Relaxed structures from a DFT study of Mn on Ga's site at the threading screw (c-type) dislocation in GaN (P63mc)

They can include metastable forms and reference structures, such as a clean host or a free molecule. Learned potentials proposed many of the starting structures, and made any amorphous part.

The defect in the dipole's cell (Ga335MnN336, charge -1, net moment 5 μB), relaxed in r2SCAN:
672
Lattice="17.5781 -19.2567 2.5678 20.6375 19.2567 -2.5087 0 0 10.3674" pbc="T T T"
N 15.381 13.294 -1.39
N 16.968 10.532 -1.338
N 23.311 10.569 -1.305
N 24.893 13.334 -1.292
N 20.138 10.554 -1.243
N 18.542 13.315 -1.187
N 21.717 13.328 -1.16
N 23.287 16.097 -0.989
Ga 13.752 8.695 -0.916
Ga 26.522 8.733 -0.894
N 20.108 16.088 -0.944
Ga 15.346 11.451 -0.799
Ga 15.348 5.947 -0.658
Ga 24.924 5.994 -0.686
Ga 16.943 8.702 -0.683
Ga 23.329 8.732 -0.671
Ga 24.923 11.48 -0.735
Ga 20.137 8.718 -0.599
Ga 18.533 11.462 -0.618
Ga 21.728 11.474 -0.597
Ga 16.926 14.213 -0.571
Ga 18.546 5.962 -0.509
Ga 21.739 5.976 -0.515
Ga 20.12 14.217 -0.458
Ga 23.316 14.225 -0.509
Ga 23.343 3.236 -0.351
Ga 16.96 3.212 -0.326
Ga 20.154 3.223 -0.279
N 4.244 3.238 -0.248
Ga 18.503 16.96 -0.236
Ga 21.694 16.967 -0.222
Ga 12.2 0.462 0.021
Ga 15.39 0.467 -0.007
Ga 18.577 0.47 0.005
Ga 21.751 0.481 0.014
Ga 24.912 0.49 -0.01
N 32.803 3.216 0.003
N 7.492 3.226 0.061
N 9.262 0.387 0.236
Ga 2.625 2.287 0.234
Ga 23.399 -2.268 0.382
Ga 5.823 2.285 0.355
Ga 34.444 2.261 0.386
N 28.244 -3.217 0.478
Ga 13.829 -2.281 0.483
N 9.052 5.944 0.504
N 31.233 5.978 0.469
Ga 26.582 -2.247 0.612
Ga 31.236 2.228 0.635
N 29.583 3.224 0.627
N 10.62 8.696 0.697
N 29.658 8.74 0.729
Ga 24.986 -5.025 0.783
N 8.948 -3.141 0.776
N 10.739 3.21 0.81
Ga 32.864 5.014 0.845
N 7.429 -5.919 0.917
Ga 12.246 -5.019 0.908
Ga 10.635 -2.241 0.938
Ga 9.049 2.384 0.874
Ga 7.392 5.029 0.874
N 28.066 5.977 0.915
N 12.223 5.94 0.973
N 13.794 8.691 1.04
Ga 10.652 -7.765 1.139
Ga 26.568 -7.793 1.081
N 31.385 -3.18 1.144
N 26.485 8.739 1.061
Ga 28.152 -5.016 1.185
Ga 8.986 7.775 1.151
N 15.393 11.436 1.155
N 24.898 11.502 1.221
N 5.81 -3.16 1.315
N 26.493 3.195 1.326
Ga 29.711 5.022 1.3
N 15.374 5.917 1.299
N 24.901 5.966 1.269
N 16.966 8.685 1.272
N 23.312 8.728 1.283
N 18.552 11.466 1.336
Ga 29.742 -7.796 1.445
Ga 9.063 -4.981 1.362
N 13.803 3.135 1.439
Ga 10.583 5.021 1.392
N 18.555 5.932 1.446
N 21.732 5.95 1.44
N 20.139 8.709 1.355
N 21.723 11.485 1.356
N 16.973 14.228 1.384
N 23.305 14.256 1.446
Ga 7.477 -7.766 1.494
N 34.512 -3.167 1.523
Ga 29.741 -2.154 1.485
Ga 12.165 7.783 1.537
Ga 28.116 7.807 1.536
N 20.134 14.24 1.496
N 16.976 3.164 1.631
N 23.336 3.185 1.606
Ga 13.757 10.533 1.647
Ga 31.323 -5.035 1.682
N 7.16 -0.369 1.665
N 20.158 3.179 1.678
Ga 26.522 10.57 1.712
N 18.541 16.997 1.718
N 21.707 17.004 1.732
Ga 5.873 -5.028 1.783
N 4.158 -0.389 1.808
N 28.243 0.326 1.762
Ga 28.116 2.274 1.826
Ga 26.532 5.065 1.8
Ga 15.349 7.78 1.84
Ga 24.93 7.815 1.841
Ga 15.366 13.255 1.842
Ga 7.394 -2.251 1.889
N 1.014 -0.407 1.857
N 32.856 -0.368 1.882
N 36.054 -0.408 1.927
N 15.417 0.394 1.95
Ga 13.754 5.026 1.869
Ga 16.95 10.526 1.893
Ga 23.331 10.564 1.924
Ga 24.925 13.322 1.935
N 12.253 0.289 1.977
N 18.594 0.417 1.962
N 21.781 0.424 1.973
N 24.985 0.409 1.956
Ga 18.546 7.79 1.996
Ga 21.739 7.806 1.998
Ga 20.138 10.549 1.987
Ga 18.536 13.291 2.042
N 29.528 -0.266 2.145
Ga 12.232 2.219 2.055
Ga 16.954 5.04 2.097
Ga 23.343 5.059 2.076
Ga 21.728 13.306 2.069
Ga 4.242 -2.278 2.189
Ga 32.885 -2.29 2.153
N 2.615 2.351 2.19
Ga 20.151 5.05 2.16
Ga 23.315 16.06 2.238
N 15.39 -16.029 2.308
N 18.604 -16.024 2.253
N 17.021 -2.336 2.279
N 20.214 -2.327 2.263
N 23.42 -2.325 2.343
Ga 8.804 0.343 2.311
Ga 15.386 2.287 2.318
Ga 24.947 2.308 2.266
N 34.437 2.343 2.347
N 5.801 2.379 2.305
Ga 20.117 16.045 2.284
N 13.84 -2.36 2.434
Ga 18.571 2.299 2.396
Ga 21.761 2.308 2.393
N 16.999 -13.29 2.503
N 20.209 -13.287 2.512
N 18.617 -5.071 2.486
N 21.816 -5.065 2.534
N 18.608 -10.549 2.607
N 17.013 -7.812 2.63
N 20.214 -7.808 2.617
N 15.422 -5.078 2.585
N 26.655 -2.355 2.596
Ga 2.592 0.462 2.591
Ga 5.712 0.474 2.586
N 31.225 2.435 2.635
N 13.788 -13.289 2.652
N 23.423 -13.294 2.693
N 15.403 -10.551 2.683
N 21.815 -10.549 2.685
N 25.013 -5.059 2.74
Ga 17.013 -0.452 2.701
Ga 20.194 -0.445 2.703
Ga 23.388 -0.433 2.729
Ga 26.606 -0.435 2.747
Ga 34.459 0.44 2.696
Ga 37.64 0.452 2.67
Ga 31.334 0.553 2.706
Ga 17.005 -16.975 2.804
N 13.815 -7.811 2.794
N 23.415 -7.806 2.756
Ga 13.85 -0.458 2.754
N 8.963 2.269 2.83
N 7.421 5.057 2.828
N 32.847 5.084 2.802
N 25.016 -10.558 2.918
N 12.203 -10.53 2.907
N 12.234 -5.087 2.86
N 10.681 -2.42 2.898
N 26.603 -7.809 3.037
Ga 18.624 -3.2 2.979
Ga 21.814 -3.189 3.015
Ga 4.197 3.211 2.978
Ga 15.411 -14.229 3.125
Ga 18.602 -14.223 3.061
Ga 21.79 -14.222 3.149
N 10.611 -7.765 3.096
N 28.207 -5.079 3.144
Ga 15.449 -3.208 3.067
Ga 10.718 -0.533 3.107
N 9.032 7.762 3.109
Ga 17.014 -11.472 3.237
Ga 20.201 -11.467 3.241
Ga 17.032 -5.96 3.204
Ga 20.215 -5.951 3.183
Ga 25.015 -3.171 3.187
Ga 32.865 3.201 3.224
Ga 15.432 -8.719 3.341
Ga 18.616 -8.713 3.257
Ga 21.799 -8.708 3.324
Ga 23.397 -5.944 3.311
N 9.01 -4.987 3.323
Ga 7.375 3.177 3.273
N 29.633 5.047 3.261
Ga 13.826 -11.471 3.385
Ga 23.384 -11.471 3.404
N 29.788 -7.809 3.403
Ga 13.856 -5.971 3.384
Ga 12.305 -3.238 3.365
N 10.628 4.968 3.354
Ga 24.977 -8.715 3.539
N 7.433 -7.748 3.452
N 29.942 -2.492 3.457
N 12.206 7.748 3.495
N 28.068 7.805 3.493
Ga 12.241 -8.701 3.568
Ga 26.562 -5.956 3.606
N 31.419 -5.097 3.631
N 13.793 10.524 3.603
Ga 10.651 -11.463 3.676
Ga 10.656 -5.93 3.725
N 5.843 -4.977 3.742
Ga 28.205 -3.238 3.69
Ga 8.979 5.923 3.728
Ga 31.288 5.95 3.691
N 26.487 10.571 3.667
N 7.427 -2.17 3.848
N 27.96 2.259 3.786
N 13.798 4.984 3.826
N 26.46 5.054 3.755
N 15.379 7.761 3.795
N 24.895 7.811 3.796
N 16.967 10.533 3.846
N 15.379 13.298 3.794
Ga 9.064 -8.691 3.897
Ga 28.152 -8.718 3.869
Ga 29.634 3.215 3.858
N 18.555 7.779 3.95
Ga 10.574 8.697 3.924
N 20.137 10.555 3.941
N 23.311 10.568 3.878
N 24.893 13.334 3.891
Ga 29.75 -5.973 4.032
Ga 9.079 -3.162 3.98
N 12.244 2.176 4
Ga 10.567 3.137 4.002
N 23.307 5.04 4.03
N 21.726 7.797 3.951
Ga 29.702 8.724 3.956
N 18.541 13.316 3.997
N 21.717 13.328 4.024
Ga 7.476 -5.927 4.144
N 32.982 -2.259 4.103
N 4.25 -2.231 4.145
N 16.97 5.011 4.052
N 20.142 5.027 4.114
Ga 28.108 5.975 4.147
Ga 29.729 -0.729 4.159
N 24.871 2.277 4.218
Ga 12.156 5.93 4.2
N 20.107 16.088 4.24
N 23.286 16.097 4.195
N 15.386 2.247 4.272
N 21.73 2.275 4.347
Ga 13.752 8.697 4.268
Ga 26.522 8.732 4.29
Ga 31.385 -3.308 4.392
N 18.563 2.265 4.351
Ga 15.345 11.454 4.385
Ga 24.923 11.48 4.449
Ga 5.892 -3.174 4.54
N 2.638 0.501 4.544
N 5.844 0.534 4.519
Ga 26.5 3.258 4.541
Ga 15.347 5.948 4.526
Ga 24.923 5.991 4.498
Ga 16.943 8.703 4.501
Ga 23.329 8.731 4.513
N 37.663 0.492 4.625
Ga 20.136 8.719 4.585
Ga 18.533 11.463 4.566
Ga 21.728 11.474 4.586
Ga 16.925 14.215 4.614
Ga 34.509 -3.223 4.749
N 13.779 -0.507 4.71
N 16.982 -0.49 4.656
N 20.164 -0.483 4.657
N 23.321 -0.481 4.684
N 26.407 -0.49 4.709
N 31.303 0.428 4.664
N 34.484 0.484 4.651
Ga 13.747 3.199 4.661
Ga 18.545 5.963 4.674
Ga 21.737 5.978 4.668
Ga 20.119 14.217 4.726
Ga 23.316 14.225 4.675
N 17 -16.916 4.761
Ga 23.333 3.24 4.835
N 18.605 -3.226 4.934
Ga 7.503 -0.403 4.903
Ga 28.009 0.505 4.933
N 4.245 3.238 4.935
Ga 16.959 3.212 4.857
Ga 20.15 3.224 4.905
Ga 18.501 16.96 4.948
N 18.602 -14.175 5.015
N 15.397 -3.23 5.024
N 21.811 -3.224 4.972
Ga 4.25 -0.448 5.041
Ga 21.693 16.967 4.962
N 15.402 -14.18 5.08
N 21.799 -14.168 5.102
N 20.216 -5.964 5.137
N 25.021 -3.222 5.148
Ga 1.046 -0.46 5.085
Ga 32.876 -0.497 5.1
N 10.465 -0.404 5.088
N 17.006 -11.442 5.191
N 20.208 -11.44 5.194
N 18.612 -8.703 5.21
N 17.009 -5.965 5.159
Ga 36.071 -0.473 5.154
Ga 12.199 0.462 5.205
Ga 15.39 0.467 5.177
Ga 18.576 0.47 5.189
Ga 21.749 0.481 5.198
Ga 24.894 0.509 5.179
N 7.492 3.226 5.245
N 32.808 3.215 5.186
N 13.805 -11.439 5.34
N 15.407 -8.703 5.295
N 21.816 -8.707 5.278
N 13.799 -5.959 5.34
N 23.423 -5.967 5.268
N 12.17 -3.202 5.328
N 23.41 -11.453 5.358
N 9.262 0.387 5.42
Ga 2.626 2.287 5.418
Ga 15.406 -16.061 5.533
Ga 18.594 -16.051 5.481
N 12.201 -8.695 5.525
N 25.017 -8.723 5.495
Ga 17.014 -2.283 5.508
Ga 20.204 -2.279 5.49
Ga 5.824 2.285 5.539
N 10.609 -11.453 5.633
N 26.621 -5.966 5.564
Ga 23.394 -2.265 5.568
Ga 34.45 2.261 5.57
N 31.234 5.977 5.649
Ga 17.007 -13.304 5.732
Ga 20.191 -13.297 5.741
N 10.592 -5.929 5.685
Ga 18.617 -5.034 5.715
N 28.251 -3.182 5.653
Ga 13.829 -2.281 5.666
N 9.051 5.944 5.688
Ga 18.607 -10.545 5.837
N 28.2 -8.734 5.827
Ga 20.208 -7.787 5.847
Ga 15.431 -5.036 5.815
Ga 21.805 -5.028 5.763
Ga 26.572 -2.238 5.799
Ga 31.254 2.227 5.831
N 29.594 3.223 5.804
Ga 13.828 -13.301 5.878
Ga 23.375 -13.304 5.919
Ga 15.423 -10.546 5.913
Ga 21.793 -10.544 5.914
N 9.021 -8.691 5.854
Ga 17.021 -7.79 5.861
N 10.62 8.696 5.88
N 29.657 8.738 5.913
Ga 13.835 -7.788 6.024
Ga 23.394 -7.786 5.985
N 29.795 -5.961 5.988
Ga 24.986 -5.016 5.968
N 8.948 -3.142 5.96
N 10.738 3.21 5.993
Ga 32.867 5.015 6.03
Ga 24.979 -10.556 6.145
Ga 12.239 -10.541 6.134
N 7.429 -5.919 6.101
Ga 12.246 -5.02 6.092
Ga 10.635 -2.242 6.122
Ga 9.049 2.384 6.058
Ga 7.392 5.029 6.058
N 28.065 5.973 6.101
N 12.223 5.94 6.157
N 13.794 8.692 6.223
N 26.485 8.738 6.245
Ga 10.651 -7.766 6.322
Ga 26.57 -7.785 6.264
N 31.38 -3.168 6.323
Ga 8.986 7.775 6.334
N 15.392 11.437 6.338
Ga 28.153 -4.999 6.365
N 24.898 11.501 6.405
Ga 9.063 -4.981 6.545
N 5.81 -3.16 6.499
N 26.477 3.193 6.486
Ga 29.718 5.028 6.483
N 15.374 5.917 6.483
N 24.9 5.966 6.452
N 16.966 8.686 6.455
N 20.139 8.709 6.539
N 23.312 8.728 6.467
N 18.552 11.467 6.52
N 21.723 11.485 6.54
Ga 29.741 -7.79 6.629
N 13.803 3.135 6.623
Ga 10.583 5.021 6.576
N 18.555 5.932 6.629
N 21.732 5.95 6.623
N 16.972 14.23 6.568
N 23.305 14.256 6.629
Ga 7.477 -7.767 6.678
N 34.508 -3.165 6.707
Ga 29.727 -2.189 6.717
Ga 12.165 7.784 6.721
Ga 28.115 7.805 6.72
N 20.133 14.24 6.679
N 7.16 -0.369 6.848
N 16.976 3.164 6.815
N 23.337 3.183 6.792
Ga 13.757 10.534 6.83
Ga 31.322 -5.029 6.867
N 28.233 0.377 6.909
N 20.158 3.178 6.862
Ga 26.522 10.569 6.895
N 18.538 16.997 6.902
N 21.706 17.004 6.916
Ga 5.873 -5.028 6.967
N 1.012 -0.407 7.041
N 4.158 -0.389 6.992
Ga 28.13 2.332 6.976
Ga 26.527 5.059 6.985
Ga 15.349 7.781 7.023
Ga 24.93 7.815 7.025
Ga 15.365 13.256 7.026
Ga 7.393 -2.251 7.073
N 32.838 -0.364 7.074
N 36.048 -0.407 7.112
N 15.418 0.394 7.133
N 18.595 0.417 7.146
N 24.995 0.408 7.145
Ga 13.754 5.026 7.053
Ga 16.95 10.527 7.076
Ga 23.331 10.564 7.108
Ga 24.925 13.321 7.119
N 12.253 0.289 7.161
N 21.784 0.423 7.156
Ga 12.232 2.218 7.239
Ga 18.546 7.79 7.18
Ga 21.739 7.806 7.182
Ga 20.137 10.549 7.171
Ga 18.535 13.292 7.226
Ga 32.882 -2.285 7.34
N 29.488 -0.279 7.292
Ga 16.954 5.04 7.281
Ga 20.151 5.05 7.344
Ga 23.343 5.058 7.261
Ga 21.727 13.306 7.253
N 18.606 -16.024 7.437
Ga 4.242 -2.278 7.372
N 20.215 -2.327 7.447
N 2.614 2.351 7.374
Ga 23.314 16.06 7.421
N 15.393 -16.029 7.49
N 17.021 -2.336 7.463
N 23.42 -2.325 7.527
Ga 8.804 0.343 7.495
Ga 15.386 2.287 7.502
Ga 24.954 2.309 7.455
N 34.439 2.344 7.53
N 5.801 2.379 7.489
Ga 20.116 16.046 7.467
N 13.84 -2.36 7.618
Ga 18.572 2.299 7.58
Ga 21.762 2.307 7.577
N 16.999 -13.289 7.687
N 20.21 -13.286 7.696
N 18.617 -5.07 7.669
N 21.815 -5.064 7.718
N 13.789 -13.289 7.836
N 18.608 -10.549 7.79
N 17.013 -7.812 7.814
N 20.214 -7.808 7.801
N 15.422 -5.078 7.768
N 26.658 -2.348 7.77
Ga 2.591 0.461 7.775
Ga 5.712 0.473 7.77
N 31.228 2.42 7.818
N 23.423 -13.294 7.877
N 15.403 -10.551 7.867
N 21.815 -10.549 7.869
N 23.415 -7.805 7.94
N 25.013 -5.055 7.922
Ga 13.85 -0.458 7.938
Ga 17.013 -0.452 7.884
Ga 20.196 -0.445 7.887
Ga 23.394 -0.432 7.916
Ga 34.446 0.441 7.88
Ga 31.278 0.529 7.913
Ga 37.637 0.452 7.854
Ga 17.007 -16.975 7.988
N 13.815 -7.811 7.978
N 12.234 -5.087 8.044
Ga 26.622 -0.429 7.978
N 8.963 2.268 8.014
N 7.421 5.056 8.012
N 32.849 5.081 7.985
N 25.015 -10.558 8.101
N 12.203 -10.531 8.09
N 10.681 -2.42 8.082
Ga 18.603 -14.223 8.245
N 26.602 -7.81 8.219
Ga 18.624 -3.2 8.163
Ga 21.815 -3.188 8.2
Ga 4.197 3.21 8.162
Ga 15.412 -14.229 8.309
Ga 21.79 -14.222 8.332
N 10.611 -7.766 8.28
N 28.202 -5.082 8.322
Ga 15.449 -3.208 8.251
Ga 10.718 -0.533 8.291
N 9.032 7.76 8.293
Ga 17.015 -11.472 8.421
Ga 20.201 -11.467 8.424
Ga 18.616 -8.712 8.441
Ga 17.032 -5.96 8.388
Ga 20.215 -5.951 8.367
Ga 25.019 -3.164 8.377
Ga 32.864 3.194 8.407
N 29.651 5.073 8.44
Ga 15.432 -8.719 8.525
Ga 21.799 -8.708 8.507
Ga 23.398 -5.943 8.495
N 9.01 -4.988 8.506
Ga 12.305 -3.238 8.548
Ga 7.375 3.177 8.457
N 10.628 4.967 8.538
Ga 13.826 -11.471 8.569
Ga 23.383 -11.471 8.587
N 29.787 -7.808 8.586
N 7.433 -7.749 8.636
Ga 13.856 -5.971 8.567
N 29.93 -2.501 8.633
Ga 24.976 -8.716 8.722
N 12.207 7.746 8.679
N 28.069 7.81 8.676
Ga 12.241 -8.701 8.751
Ga 26.56 -5.958 8.789
N 31.417 -5.095 8.815
N 13.795 10.52 8.786
Ga 10.652 -11.462 8.859
Ga 10.656 -5.93 8.909
N 5.842 -4.977 8.925
Ga 28.199 -3.248 8.888
N 27.996 2.358 8.878
N 26.46 5.065 8.939
Ga 8.979 5.922 8.912
Ga 31.299 5.962 8.878
N 26.487 10.573 8.851
N 7.427 -2.17 9.032
Ga 29.653 3.242 9.035
N 13.799 4.983 9.01
N 15.38 7.76 8.979
N 24.894 7.814 8.979
Ga 9.063 -8.691 9.081
Ga 28.151 -8.718 9.053
N 18.556 7.778 9.133
N 21.726 7.796 9.135
Ga 10.574 8.694 9.107
Ga 29.704 8.726 9.14
Ga 29.749 -5.972 9.215
Ga 9.079 -3.163 9.164
N 12.244 2.176 9.184
Ga 10.567 3.136 9.186
N 16.971 5.01 9.235
N 23.309 5.039 9.214
Ga 7.476 -5.927 9.328
N 32.975 -2.256 9.289
N 4.25 -2.231 9.328
N 20.144 5.027 9.297
Ga 28.112 5.979 9.326
Ga 29.631 -0.757 9.444
N 24.893 2.279 9.408
Ga 12.156 5.929 9.384
N 15.387 2.246 9.456
N 18.565 2.265 9.535
N 21.736 2.275 9.53
Ga 31.377 -3.303 9.578
Ga 5.891 -3.174 9.724
N 2.636 0.501 9.728
N 5.844 0.534 9.703
Ga 26.531 3.264 9.724
N 16.982 -0.49 9.839
N 20.165 -0.482 9.841
N 34.475 0.485 9.834
N 37.66 0.492 9.809
Ga 13.747 3.198 9.845
N 17 -16.917 9.945
Ga 34.506 -3.221 9.933
N 26.402 -0.556 9.916
N 13.78 -0.507 9.894
N 23.32 -0.48 9.868
N 31.266 0.435 9.864
N 18.606 -3.226 10.118
Ga 7.503 -0.402 10.087
Mn 27.9 0.712 10.137
N 18.602 -14.176 10.199
N 15.398 -3.229 10.208
N 21.811 -3.224 10.156
Ga 4.25 -0.448 10.225
N 15.404 -14.181 10.264
N 21.799 -14.169 10.286
N 17.009 -5.965 10.342
N 20.216 -5.965 10.321
N 25.019 -3.238 10.336
Ga 1.044 -0.459 10.268
Ga 32.856 -0.489 10.275
Ga 36.065 -0.471 10.335
N 10.465 -0.404 10.272
N 17.006 -11.442 10.374
N 20.208 -11.44 10.378
N 18.612 -8.704 10.394
N 23.409 -11.454 10.542
N 13.806 -11.44 10.524
N 15.407 -8.702 10.479
N 21.815 -8.709 10.462
N 13.8 -5.957 10.524
N 23.42 -5.973 10.452
N 12.17 -3.202 10.512
Ga 15.406 -16.062 10.717
Ga 18.594 -16.052 10.664
N 12.203 -8.692 10.708
N 25.015 -8.728 10.679
N 26.618 -5.979 10.747
Ga 17.015 -2.283 10.692
Ga 20.205 -2.278 10.673
N 10.614 -11.444 10.815
Ga 17.008 -13.304 10.916
Ga 20.191 -13.298 10.924
N 10.592 -5.928 10.868
Ga 18.617 -5.033 10.899
Ga 21.806 -5.029 10.946
Ga 18.607 -10.545 11.02
N 9.021 -8.689 11.037
N 28.2 -8.738 11.01
Ga 17.021 -7.79 11.044
Ga 20.208 -7.787 11.031
Ga 15.431 -5.035 10.998
Ga 13.829 -13.302 11.062
Ga 23.375 -13.305 11.103
Ga 15.424 -10.546 11.096
Ga 21.793 -10.545 11.098
Ga 13.836 -7.786 11.208
Ga 23.393 -7.79 11.168
N 29.797 -5.97 11.171
Ga 24.978 -10.559 11.329
Ga 12.242 -10.537 11.318
